Relaxed surfaces of N3Hf6Tl2Cd4 (C2/m)

Miller indices refer to the conventional cell with roughly a = 5.6 Å, b = 9.6 Å, c = 9.6 Å, beta = 90.6°. A slab's termination, or an adsorbate's site, needn't be the most stable one. Unless it was free, the lattice is the bulk crystal's, which may come from another functional.

A (001) slab (4 Cd, 6 Hf, 3 N and 2 Tl atoms), relaxed in r2SCAN:
15
Lattice="5.6362 0 0 2.8181 4.8864 0 0 0 22.3252" pbc="T T F"
Tl 1.853 0 7.397
Cd 4.674 1.632 7.516
Cd 7.492 3.255 7.516
Hf 3.732 0 9.937
Hf 6.551 1.629 9.939
Hf 3.733 3.258 9.939
N 5.611 0 11.163
N 2.793 1.618 11.163
N 5.611 3.269 11.163
Hf 1.854 0 12.388
Hf 4.671 1.629 12.386
Hf 7.49 3.258 12.386
Cd 6.548 1.632 14.809
Cd 3.73 3.255 14.809
Tl 3.734 0 14.928

A (001) slab with O added as an adsorbate (12 Cd, 18 Hf, 9 N, 1 O and 6 Tl atoms), relaxed in r2SCAN with the first 27 atoms held:
46
Lattice="8.4543 4.8864 0 -8.4543 4.8864 0 0 0 22.3252" pbc="T T F"
Tl -6.602 4.886 6.147
Tl -0.966 4.886 6.147
Tl 4.671 4.886 6.147
Cd -0.962 1.632 6.266
Cd -3.78 3.255 6.266
Cd 1.856 3.255 6.266
Cd -3.78 6.518 6.266
Cd 1.856 6.518 6.266
Cd -0.962 8.141 6.266
Hf 0.915 1.629 8.689
Hf -1.903 3.258 8.689
Hf 3.733 3.258 8.689
Hf -4.722 4.886 8.687
Hf 0.914 4.886 8.687
Hf 6.55 4.886 8.687
Hf -1.903 6.515 8.689
Hf 3.733 6.515 8.689
Hf 0.915 8.144 8.689
N 2.793 1.618 9.913
N -0.025 3.269 9.913
N 5.611 3.269 9.913
N -2.843 4.886 9.913
N 2.793 4.886 9.913
N 8.429 4.886 9.913
N -0.025 6.504 9.913
N 5.611 6.504 9.913
N 2.793 8.155 9.913
Hf -0.964 1.629 11.117
Hf -3.789 3.258 11.125
Hf 1.851 3.262 11.13
Hf -6.597 4.881 11.128
Hf -0.959 4.885 11.134
Hf 4.679 4.89 11.128
Hf 1.855 6.516 11.126
Hf -0.964 8.152 11.125
Hf -3.788 6.505 11.434
O -3.759 6.557 13.405
Cd 0.887 1.613 13.529
Cd -1.903 3.225 13.53
Tl 6.578 4.935 13.63
Cd 3.745 6.431 13.574
Cd 0.833 8.11 13.572
Cd 3.566 3.574 13.671
Tl 0.893 4.846 13.73
Cd -1.547 6.523 13.671
Tl -4.951 4.492 13.817

A (001) slab (12 Cd, 18 Hf, 9 N and 6 Tl atoms), relaxed in r2SCAN with the first 27 atoms held:
45
Lattice="8.4543 4.8864 0 -8.4543 4.8864 0 0 0 22.3252" pbc="T T F"
Tl -6.602 4.886 6.147
Tl -0.966 4.886 6.147
Tl 4.671 4.886 6.147
Cd -0.962 1.632 6.266
Cd -3.78 3.255 6.266
Cd 1.856 3.255 6.266
Cd -3.78 6.518 6.266
Cd 1.856 6.518 6.266
Cd -0.962 8.141 6.266
Hf 0.915 1.629 8.689
Hf -1.903 3.258 8.689
Hf 3.733 3.258 8.689
Hf -4.722 4.886 8.687
Hf 0.914 4.886 8.687
Hf 6.55 4.886 8.687
Hf -1.903 6.515 8.689
Hf 3.733 6.515 8.689
Hf 0.915 8.144 8.689
N 2.793 1.618 9.913
N -0.025 3.269 9.913
N 5.611 3.269 9.913
N -2.843 4.886 9.913
N 2.793 4.886 9.913
N 8.429 4.886 9.913
N -0.025 6.504 9.913
N 5.611 6.504 9.913
N 2.793 8.155 9.913
Hf -0.964 1.629 11.143
Hf -3.782 3.259 11.142
Hf 1.855 3.258 11.145
Hf -6.6 4.887 11.147
Hf -0.964 4.887 11.15
Hf 4.672 4.888 11.149
Hf -3.782 6.515 11.142
Hf 1.854 6.515 11.144
Hf -0.963 8.145 11.144
Cd 0.912 1.638 13.566
Cd -1.9 3.255 13.565
Cd 3.746 3.251 13.569
Cd -1.914 6.532 13.569
Cd 3.732 6.534 13.564
Cd 0.926 8.147 13.564
Tl -4.712 4.895 13.688
Tl 0.924 4.896 13.68
Tl 6.56 4.895 13.684
